Relaxed surfaces of LaCuO2 (R-3m)

Miller indices refer to the conventional cell with roughly a = 3.8 Å, c = 17.1 Å. A slab's termination, or an adsorbate's site, needn't be the most stable one. Unless it was free, the lattice is the bulk crystal's, which may come from another functional.

A (01-12) slab (5 Cu, 5 La and 10 O atoms), relaxed in r2SCAN:
20
Lattice="3.8619 0 0 0 6.0747 0 0 0 29.4069" pbc="T T F"
O 0 0.098 8.089
La 1.931 4.981 8.604
Cu 0 1.79 8.656
O 0 3.508 9.171
O 1.931 4.989 10.956
Cu 1.931 0.591 11.609
La 0 3.593 11.594
O 1.931 2.26 12.267
O 0 3.755 14.047
La 1.931 2.392 14.703
Cu 0 5.429 14.703
O 0 1.029 15.36
O 1.931 2.525 17.14
La 0 1.191 17.813
Cu 1.931 4.194 17.798
O 1.931 5.87 18.451
O 0 1.276 20.236
Cu 0 2.994 20.751
La 1.931 5.878 20.803
O 0 4.686 21.318

A (01-12) slab (7 Cu, 7 La and 14 O atoms), relaxed in r2SCAN with the first 6 atoms held:
28
Lattice="3.8619 0 0 0 6.0747 0 0 0 35.629" pbc="T T F"
O 0 1.031 15.365
O 1.931 2.526 17.153
La 0 1.165 17.815
Cu 1.931 4.202 17.815
O 1.931 5.878 18.476
O 0 1.298 20.264
O 0 0.106 8.098
La 1.931 4.99 8.615
Cu 0 1.799 8.66
O 0 3.517 9.177
O 1.931 4.992 10.967
Cu 1.931 0.593 11.621
La 0 3.593 11.602
O 1.931 2.263 12.277
O 0 3.758 14.054
La 1.931 2.401 14.717
Cu 0 5.432 14.708
Cu 0 2.971 20.921
La 1.931 6.003 20.912
O 0 4.645 21.575
O 1.931 0.066 23.352
Cu 1.931 1.736 24.008
La 0 4.81 24.027
O 1.931 3.412 24.662
O 0 4.887 26.452
Cu 0 0.53 26.969
La 1.931 3.413 27.014
O 0 2.223 27.531
